Relaxed surfaces of PrPdGa2 (Cmcm)

Miller indices refer to the conventional cell with roughly a = 4.4 Å, b = 10.8 Å, c = 6.8 Å. A slab's termination, or an adsorbate's site, needn't be the most stable one. Unless it was free, the lattice is the bulk crystal's, which may come from another functional.

A (131) slab (20 Ga, 10 Pd and 10 Pr atoms), relaxed in r2SCAN:
40
Lattice="8.0713 0 0 -3.8485 7.6711 0 0 0 27.3981" pbc="T T F"
Ga 4.613 5.237 8.036
Pr 1.591 5.386 8.435
Ga 1.603 1.983 8.516
Pd 4.01 0.729 8.578
Pr 6.657 2.726 8.565
Ga -1.33 6.279 8.65
Pd -3.672 7.576 9.113
Ga 3.768 3.151 9.439
Ga 5.884 0.212 10.277
Pd 1.568 3.488 10.811
Ga -0.751 4.74 10.893
Pr 2.84 0.523 11.148
Ga -0.118 1.479 11.241
Pr 4.333 5.556 11.304
Pd 5.593 2.678 11.482
Ga 1.329 5.857 11.956
Ga 3.25 3.038 12.856
Pd -1 6.163 13.301
Ga -3.348 7.608 13.549
Pr 5.602 0.643 13.726
Pr 0.278 3.35 13.672
Ga 5.38 4.056 13.849
Pd 3.031 5.5 14.097
Ga 2.63 0.954 14.542
Ga 0.702 5.806 15.442
Pd 0.286 1.315 15.916
Pr -2.301 6.108 16.094
Ga 5.998 2.513 16.157
Pr 3.04 3.47 16.25
Ga 2.782 6.923 16.505
Pd 4.311 0.504 16.587
Ga -0.004 3.781 17.121
Ga 2.112 0.842 17.959
Pd 5.704 4.087 18.285
Ga 3.362 5.385 18.748
Pr 7.294 1.267 18.833
Pd 1.87 3.264 18.821
Ga 4.277 2.01 18.883
Pr 0.44 6.277 18.963
Ga -2.582 6.427 19.362
